Relaxed structures: amorphous Ge59Zr22Bi19 oxide

A learned potential made each cell by melting and quenching, and DFT then relaxed it at 0 K.

A cell of the glass, with its volume free (Bi6Ge20O65Zr8), relaxed in r2SCAN+rVV10:
99
Lattice="11.4787 0 0 0 11.4787 0 0 0 11.4787" pbc="T T T"
O 8.161 3.987 0.139
Ge 11.064 6.656 0.116
O 10.07 8.063 0.066
Zr 11.433 0.766 0.189
Zr 4.469 10.129 0.603
O 1.08 7.239 0.834
Ge 9.728 3.743 0.857
O 8.22 9.819 0.948
O 4.491 6.48 0.973
Ge 10.013 9.557 1.018
O 10.593 5.274 1.109
O 0.307 10.089 1.121
O 2.872 9.014 1.203
O 1.437 1.374 1.32
O 3.925 0.185 1.697
O 10.026 0.525 1.721
O 7.139 7.202 2.094
Ge 7.348 8.941 2.135
O 5.689 9.536 2.11
Ge 1.466 9.335 2.214
Ge 5.483 6.528 2.359
O 9.58 3.194 2.531
Ge 2.599 0.886 2.556
O 10.023 8.891 2.714
O 5.775 4.995 3.04
Ge 9.86 1.52 3.133
Bi 1.405 3.846 3.058
O 2.463 5.662 3.148
O 1.859 10.845 3.233
O 2.863 2.349 3.476
O 4.697 7.542 3.606
O 1.287 8.274 3.573
O 7.634 9.466 3.818
O 6.756 2.965 4.115
O 8.656 1.005 4.314
O 11.159 1.568 4.311
Ge 9.353 9.228 4.33
Bi 7.401 4.902 4.357
O 5.612 11.396 4.411
Zr 2.844 7.085 4.476
Zr 5.309 9.487 4.471
Bi 10.824 6.31 4.887
Zr 6.717 1.368 5.128
O 0.899 4.29 5.113
O 9.296 7.731 5.199
O 3.451 9.055 5.17
O 10.23 10.408 5.222
O 2.994 0.433 5.491
Bi 1.61 10.291 5.475
O 6.094 5.932 5.813
O 3.239 5.75 5.919
Zr 10.121 0.892 6.039
O 0.899 7.258 6.043
O 6.253 8.844 6.074
O 5.168 2.117 6.333
Ge 2.039 4.598 6.409
Ge 3.506 1.609 6.636
O 7.66 3.934 6.596
O 10.131 5.535 6.725
O 8.054 0.999 6.79
O 0.53 0.443 6.892
O 10.251 2.705 6.867
Ge 6.32 7.313 6.863
O 2.68 3.114 7.054
Ge 9.299 4.089 7.272
Bi 5.693 4.142 7.676
O 7.793 6.967 7.724
O 1.309 5.27 7.881
O 6.019 11.289 7.908
O 4.967 7.144 8.016
O 1.045 9.432 7.978
Zr 0.631 7.373 8.105
O 3.787 9.747 8.127
O 10.036 10.938 8.211
O 3.401 0.989 8.294
Ge 7.171 1.076 8.336
Ge 0.352 10.993 8.384
O 10.304 7.977 8.52
Ge 4.506 11.217 8.775
O 6.495 2.556 8.855
Ge 3.979 8.232 8.941
O 9.21 4.074 9.03
Ge 8.7 7.61 9.065
O 2.425 7.436 9.313
O 6.376 5.098 9.478
O 7.994 9.172 9.497
Ge 8.998 10.59 9.61
Bi 1.036 4.145 9.734
O 0.777 0.361 9.844
O 8.054 0.555 9.756
O 0.024 6.06 9.965
Ge 7.958 4.805 10.062
O 8.639 6.422 10.35
O 4.771 11.226 10.473
O 4.375 8.44 10.646
O 2.473 5.041 10.916
O 10.106 10.65 10.967
O 10.807 2.71 11.402
Zr 2.885 6.923 11.446

A cell of the glass, with its volume free (Bi6Ge20O63Zr7), relaxed in r2SCAN+rVV10:
96
Lattice="11.0919 0 0 0 11.0919 0 0 0 11.0919" pbc="T T T"
O 5.593 0.191 0.122
O 0.137 7.919 0.103
O 2.535 1.066 0.221
O 8.154 7.408 0.323
O 5.435 8.443 0.293
O 11.05 10.651 0.366
O 10.837 4.578 0.615
Bi 8.066 5.163 0.787
O 4.873 2.656 0.972
O 2.694 8.715 0.979
Ge 1.156 0.655 1.167
O 7.776 9.871 1.185
Ge 2.616 6.007 1.453
Ge 4.272 8.37 1.59
Bi 8.658 1.052 1.716
O 0.279 2.079 1.7
O 2.312 4.318 1.911
O 6.211 4.766 1.924
Ge 8.267 8.197 1.946
Zr 0.802 8.779 1.868
Ge 0.58 3.799 1.966
O 4.156 6.649 2.075
Ge 5.868 3.1 2.444
O 9.917 8.575 2.435
O 1.648 10.675 2.422
O 8.876 3.305 2.458
O 8.129 6.466 2.543
O 1.393 6.845 2.452
O 6.585 1.432 2.557
Bi 4.294 0.529 2.685
O 4.869 9.396 2.894
O 9.54 0.074 3.304
O 4.399 2.779 3.46
O 0.21 4.251 3.606
O 7.593 8.852 3.551
O 6.743 3.686 4.147
Bi 6.447 5.973 4.065
O 0.62 9.109 4.119
Ge 8.547 3.508 4.157
Zr 9.513 9.475 4.383
Bi 1.729 5.527 4.486
O 4.92 0.225 4.666
O 1.928 0.869 4.704
O 4.469 5.234 4.771
Zr 6.168 9.789 4.827
O 8.753 5.075 4.928
O 8.908 2.103 5.096
Ge 4.455 3.535 5.072
Ge 1.295 10.353 5.128
O 2.617 3.546 5.33
O 9.562 7.717 5.421
O 5.591 7.951 5.452
O 8.037 10.306 5.674
O 10.741 10.844 5.807
Ge 9.812 6.106 5.94
Ge 1.872 2.103 5.966
O 0.389 5.681 6.075
Ge 10.02 1.359 6.193
O 2.412 9.622 6.23
O 5.173 2.61 6.317
O 0.248 2.48 6.464
O 6.405 5.706 6.839
O 5.789 10.322 6.927
Ge 6.02 7.43 7.09
O 2.866 1.649 7.298
Zr 5.007 1.038 7.533
O 9.13 5.775 7.526
O 7.563 8.187 7.472
O 9.132 1.072 7.658
Zr 7.785 10.359 7.745
O 7.515 3.278 7.822
Ge 7.595 4.988 7.984
Zr 3.19 9.109 7.988
O 4.633 7.752 8.064
O 6.836 0.925 8.591
O 9.684 9.741 8.736
O 3.7 10.852 8.723
O 1.747 8.162 8.897
O 0.825 0.392 8.955
Ge 8.29 2.198 9.081
O 4.525 2.149 9.332
O 0.111 5.845 9.316
Bi 8.82 7.596 9.331
Zr 2.41 1.546 9.371
O 9.504 3.582 9.418
O 7.377 5.817 9.513
O 7.212 9.404 9.544
O 1.324 3.198 9.646
Ge 10.464 10.95 9.728
Ge 11.036 4.195 9.938
Ge 1.158 7.058 10.091
O 9.202 1.01 10.187
O 7.219 2.651 10.558
Ge 5.627 1.906 10.683
O 2.465 6.108 10.814
Ge 6.502 9.788 11.053

A cell of the glass, with its volume free (Bi8Ge20O66Zr7), relaxed in r2SCAN+rVV10:
101
Lattice="11.5252 0 0 0 11.5252 0 0 0 11.5252" pbc="T T T"
O 7.999 1.469 0.171
Bi 3.092 0.77 0.384
O 11.298 1.596 0.38
Ge 9.556 5.419 0.52
O 6.362 8.512 0.511
Ge 6.989 2.859 0.725
Bi 6.185 10.697 1.099
O 3.689 3.657 1.219
O 7.825 4.239 1.44
O 0.816 3.707 1.501
O 4.019 10.619 1.505
Ge 2.238 4.729 1.698
O 5.946 2.135 1.904
Ge 11.479 2.276 2.006
O 9.889 5.492 2.231
O 10.496 8.502 2.245
O 1.745 6.292 2.307
O 3.504 1.451 2.542
O 9.926 2.716 2.64
Bi 5.239 7.128 2.602
Ge 4.561 3.01 2.809
O 5.515 4.6 2.824
O 0.694 1.141 3.111
Ge 7.262 4.814 3.062
O 7.78 9.63 3.107
O 7.218 6.549 3.226
Bi 11.303 6.708 3.222
O 5.736 11.347 3.19
Ge 3.902 11.341 3.322
O 2.875 4.073 3.426
Ge 9.46 9.278 3.392
O 2.509 10.377 3.761
O 5.082 8.859 3.853
O 10.091 10.862 3.883
Ge 9.709 3.346 4.292
O 8.006 3.797 4.288
Ge 11.232 0.493 4.436
O 4.194 6.505 4.42
O 4.913 2.852 4.566
O 10.706 4.658 4.826
Ge 3.092 5.234 4.752
O 9.56 8.215 4.839
Bi 6.435 10.125 4.831
Bi 2.879 8.639 5.02
O 10.229 1.845 5.137
O 4.229 0.182 5.152
O 1.562 5.981 5.196
Ge 4.807 1.672 5.831
O 0.525 0.207 5.941
O 6.597 1.332 6.103
O 3.52 4.505 6.315
O 4.345 9.305 6.445
O 1.225 8.668 6.546
Zr 0.3 5.205 6.555
O 7.779 6.021 6.627
Zr 9.009 7.574 6.614
O 0.619 3.238 6.885
O 9.006 3.041 6.996
O 7.26 8.66 7.012
Ge 7.955 1.649 7.105
O 9.106 0.251 7.16
O 3.851 2.157 7.246
O 5.045 6.694 7.156
Zr 11.302 1.409 7.375
Ge 4.845 4.993 7.382
O 10.315 6.165 7.401
O 6.225 3.936 7.58
Ge 6.082 7.824 8.005
O 9.851 8.861 8.029
Ge 4.247 10.045 8.041
O 5.327 11.385 8.041
Bi 8.16 4.743 8.187
O 1.498 5.308 8.209
Zr 0.955 9.364 8.284
Zr 2.235 3.235 8.355
Ge 9.523 10.503 8.4
O 11.189 11.027 8.539
O 1.312 1.491 8.55
O 2.658 10.314 8.682
O 7.52 1.749 8.862
O 3.984 4.699 8.905
O 5.064 8.809 9.033
Bi 5.157 1.683 9.165
O 7.009 6.965 9.273
O 10.129 1.853 9.493
O 1.08 7.887 9.569
O 0.666 3.783 9.909
O 8.643 10.917 9.878
Ge 8.615 1.14 10.108
Zr 1.029 6.015 10.119
O 3.28 2.618 10.167
Ge 10.985 2.879 10.716
O 6.09 3.397 10.857
Zr 4.319 4.476 10.89
O 4.984 0.505 11.051
Ge 6.762 7.128 11.057
O 9.576 3.833 11.174
O 11.006 6.074 11.275
O 2.484 5.396 11.439
O 5.42 6.049 11.392
O 8.333 6.494 11.446

A cell of the glass, with its volume free (Bi6Ge20O65Zr8), relaxed in r2SCAN+rVV10:
99
Lattice="11.4994 0 0 0 11.4994 0 0 0 11.4994" pbc="T T T"
O 1.636 1.591 0.34
Zr 5.742 3.2 0.318
O 3.991 11.293 0.306
Ge 2.248 11.419 0.382
O 8.924 1.5 0.482
Zr 0.494 9.138 0.59
O 5.282 5.086 0.725
O 10.611 3.676 0.929
Ge 4.728 6.692 1.029
Ge 8.802 3.131 1.137
O 8.079 10.283 1.404
O 4.208 2.583 1.541
O 6.123 7.592 1.623
O 1.353 4.965 1.831
O 1.687 10.529 1.791
O 7.036 3.037 1.935
O 3.374 7.078 2.007
O 0.639 7.744 2.062
O 10.687 9.994 2.275
Ge 1.769 6.532 2.532
Ge 9.002 9.672 2.705
O 9.227 3.357 2.911
Bi 11.462 3.533 2.92
Ge 4.139 2.846 3.209
Ge 6.792 7.476 3.238
O 8.482 8.044 3.193
O 4.041 4.581 3.599
O 6.859 5.793 3.743
O 11.021 5.458 3.766
Zr 7.384 3.719 3.872
Bi 0.594 10.663 3.869
O 2.787 1.985 3.998
O 5.606 2.292 3.984
O 10.719 0.877 4.076
O 8.576 10.487 4.234
O 2.056 6.535 4.278
O 5.767 8.488 4.29
Ge 9.211 0.536 4.86
O 8.009 1.783 4.923
Ge 3.164 5.358 4.908
O 11.003 9.269 4.982
O 8.749 4.595 5.25
Ge 10.279 5.471 5.324
O 6.03 11.191 5.635
Ge 2.616 2.419 5.708
O 2.204 4.112 5.702
O 6.36 3.841 5.763
Ge 6.044 9.455 5.755
Zr 6.134 1.657 5.893
O 4.217 6.152 6.062
O 9.623 6.901 6.223
Zr 9.501 8.978 6.191
O 1.253 1.524 6.329
Bi 7.097 5.76 6.328
O 7.498 8.781 6.401
O 9.429 11.238 6.467
O 4.097 1.967 6.569
O 11.143 4.824 6.689
O 4.726 9.203 6.938
O 2.465 10.841 7.375
O 9.603 2.179 7.625
O 6.491 2.011 7.846
Ge 4.072 5.943 7.824
Ge 1.484 0.708 7.878
Ge 9.863 0.513 8.024
O 3.753 4.272 8.113
O 10.106 9.28 8.061
Ge 3.943 10.253 8.082
O 8.083 4.859 8.219
O 5.725 6.361 8.227
Zr 10.143 5.547 8.267
O -0.001 0.165 8.526
O 2.851 6.958 8.54
Zr 4.678 2.619 8.616
O 4.68 0.203 8.891
O 2.323 1.848 8.932
Bi 8.228 2.839 9.192
O 11.3 6.954 9.166
O 8.749 7.094 9.234
O 8.848 0.087 9.371
Ge 10.092 8.237 9.452
O 3.687 9.428 9.594
O 6.009 3.822 9.736
O 10.375 4.261 9.702
Bi 6.912 5.915 10.004
Ge 3.082 7.84 10.046
O 1.721 4.231 10.503
O 4.04 2.525 10.571
Ge 2.284 2.625 10.591
O 6.492 10.171 10.593
Ge 5.231 11.336 10.587
O 4.521 7.182 10.84
O 1.314 10.489 10.753
O 6.356 1.197 11.029
O 10.236 9.009 11.01
O 1.718 7.778 11.094
Zr 8.083 11.342 11.226
Bi 0.065 5.268 11.266
O 7.94 4.088 11.378

A cell of the glass, with its volume free (Bi6Ge20O65Zr8), relaxed in r2SCAN+rVV10:
99
Lattice="11.0333 0 0 0 11.0333 0 0 0 11.0333" pbc="T T T"
O 2.139 7.106 0.022
Zr 1.481 8.927 0.2
O 5.648 8.601 0.303
O 8.001 10.196 0.304
O 5.715 4.09 0.353
O 9.59 1.365 0.464
O 2.658 4.71 0.541
Ge 7.242 4.969 0.567
O 1.135 2.487 0.743
O 10.951 10.263 0.756
O 3.095 9.738 0.939
Zr 10.136 3.304 1.06
O 8.85 7.772 1.248
Ge 9.297 10.839 1.219
Ge 1.508 6.1 1.348
O 4.826 6.266 1.251
O 0.112 5.044 1.44
Ge 4.65 9.327 1.641
Bi 5.237 1.585 1.984
O 0.837 7.857 1.991
O 7.438 5.25 2.336
O 5.599 10.587 2.296
O 8.529 2.789 2.52
O 3.212 1.251 2.686
Bi 1.976 2.994 2.8
O 2.483 6.04 2.848
Ge 4.168 6.539 2.819
O 9.09 0.023 2.926
O 10.885 2.354 2.91
O 4.314 8.269 3.017
Bi 8.784 7.11 3.282
Ge 7.554 3.86 3.594
Ge 9.526 1.547 3.751
Ge 0.927 8.177 3.782
O 7.162 8.45 3.791
O 1.793 9.718 3.924
O 6.063 3.057 3.999
O 0.098 6.476 4.03
O 4.853 5.612 4.12
O 10.324 8.858 4.228
O 7.093 0.359 4.588
O 1.865 2.122 4.774
O 8.326 4.972 4.782
Zr 2.669 0.23 4.893
O 8.569 2.513 4.967
Ge 7.034 9.707 4.955
O 10.495 0.638 5.081
O 4.485 0.705 5.19
O 1.815 7.492 5.339
O 10.915 4.188 5.458
O 2.353 4.897 5.524
Ge 0.787 5.811 5.514
Ge 10.17 10.015 5.549
Ge 4.047 5.396 5.677
Bi 6.117 1.754 5.917
Ge 9.22 3.869 6.016
O 8.534 9.61 6.082
Zr 0.929 2.514 6.539
O 4.293 6.966 6.475
O 6.145 9.346 6.461
O 5.032 4.274 6.57
O 3.155 9.729 6.572
Ge 2.901 8.035 6.653
O 1.822 0.72 6.839
O 10.939 6.316 6.998
O 0.062 9.483 6.955
O 9.991 2.523 7.127
O 8.26 4.291 7.43
Ge 7.343 9.734 7.757
O 7.346 0.434 7.941
O 1.779 3.596 7.852
Bi 6.374 5.154 8.025
O 2.199 7.418 8.132
O 4.477 1.292 8.15
Zr 2.981 11.006 8.357
Ge 0.651 6.714 8.549
Ge 10.543 9.636 8.631
O 8.769 9.054 8.747
Bi 8.73 2.151 8.888
O 6.39 3.183 8.851
O 6.458 8.502 8.923
O 10.152 0.315 8.988
O 3.76 9.311 9.276
Ge 4.94 2.368 9.479
O 10.919 8.048 9.51
O 1.231 10.153 9.474
O 2.164 1.509 9.558
O 3.875 3.823 9.635
O 0.677 5.392 9.624
O 4.571 6.399 9.633
Ge 4.913 8.144 9.744
Zr 1.691 3.659 9.84
O 10.75 2.822 9.883
Zr 0.473 0.92 10.486
O 7.252 6.327 10.502
Zr 7.873 8.302 10.689
O 4.949 1.331 10.864
O 8.548 3.982 11.024
Ge 4.299 5.155 10.957

A cell of the glass, with its volume free (Bi6Ge20O63Zr7), relaxed in r2SCAN+rVV10:
96
Lattice="11.368 0 0 0 11.368 0 0 0 11.368" pbc="T T T"
O 4.372 0.152 0.113
O 0.903 8.191 0.258
Ge 5.937 0.803 0.583
O 5.773 2.556 0.701
O 8.813 4.809 0.674
Ge 10.674 8.684 0.77
O 3.701 4.157 1.13
Zr 10.016 3.018 1.186
Ge 3.071 5.782 1.215
O 10.764 1.146 1.377
O 10.13 7.204 1.578
Ge 8.684 6.184 1.739
O 7.069 6.703 1.931
O 8.054 10.176 1.876
Zr 1.366 11.17 1.893
O 0.01 4.121 1.978
O 10.898 9.884 2
O 5.946 0.494 2.33
O 1.693 6.109 2.25
O 4.085 6.781 2.263
O 2.843 0.921 2.447
O 5.271 9.152 2.592
O 2.152 9.483 2.642
Bi 9.562 0.069 2.849
O 8.815 2.643 2.781
Ge 6.663 10.134 2.925
Bi 4.417 1.981 3.27
O 9.268 5.597 3.327
Zr 5.836 7.296 3.344
Zr 11.323 5.563 3.383
Zr 2.459 7.766 3.403
O 0.407 0.307 3.746
O 7.191 8.625 4.132
O 0.873 7.107 4.382
O 7.311 11.02 4.407
O 6.472 2.683 4.639
Bi 8.395 3.718 4.56
O 6.24 5.717 4.787
O 4.041 7.641 4.754
O 2.224 2.191 4.947
O 11.107 4.145 4.903
O 4.91 0.704 4.999
Ge 1.135 0.788 5.214
Ge 6.709 1.065 5.342
O 3.878 4.317 5.34
O 8.558 1.7 5.627
Zr 7.676 9.415 5.968
O 2.011 10.907 6.024
Ge 5.288 5.121 6.107
O 8.754 7.773 6.057
O 9.524 10.431 6.102
Ge 2.82 3.236 6.214
O 11.264 1.409 6.327
Ge 4.37 7.935 6.469
O 5.69 9.075 6.502
Ge 9.669 0.705 6.575
Ge 11.33 4.362 6.636
O 10.941 6.06 6.793
O 6.877 0.109 6.868
Bi 4.028 10.997 6.896
O 1.623 4.099 7.125
O 4.669 6.383 7.183
O 3.102 8.899 7.174
O 3.749 2.188 7.303
O 5.888 4.014 7.34
Ge 9.356 6.698 7.258
Bi 0.77 8.696 7.326
O 10.268 3.546 7.777
O 8.129 5.633 7.765
O 9.273 1.006 8.321
Ge 4.998 2.897 8.371
O 10.084 7.768 8.508
O 7.973 9.529 8.563
O 0.26 10.305 8.608
O 6.239 1.862 8.922
O 1.491 7.476 8.858
Zr 7.163 0.04 8.976
Ge 10.356 2.294 9.021
O 2.865 11.318 9.013
O 5.36 10.468 9.069
O 0.608 1.699 9.281
Ge 1.156 0.056 9.573
Ge 8.868 8.436 9.618
O 4.029 3.338 9.761
Bi 7.87 5.01 9.941
Ge 3.984 10.487 10.146
O 8.122 7.086 10.436
Ge 2.105 7.791 10.424
O 9.663 2.893 10.466
O 3.466 8.899 10.58
O 5.897 5.159 10.798
O 9.713 9.36 10.843
O 2.822 6.269 10.944
O 7.262 0.315 10.962
Ge 4.892 3.831 11.219
O 1.423 11.061 11.235
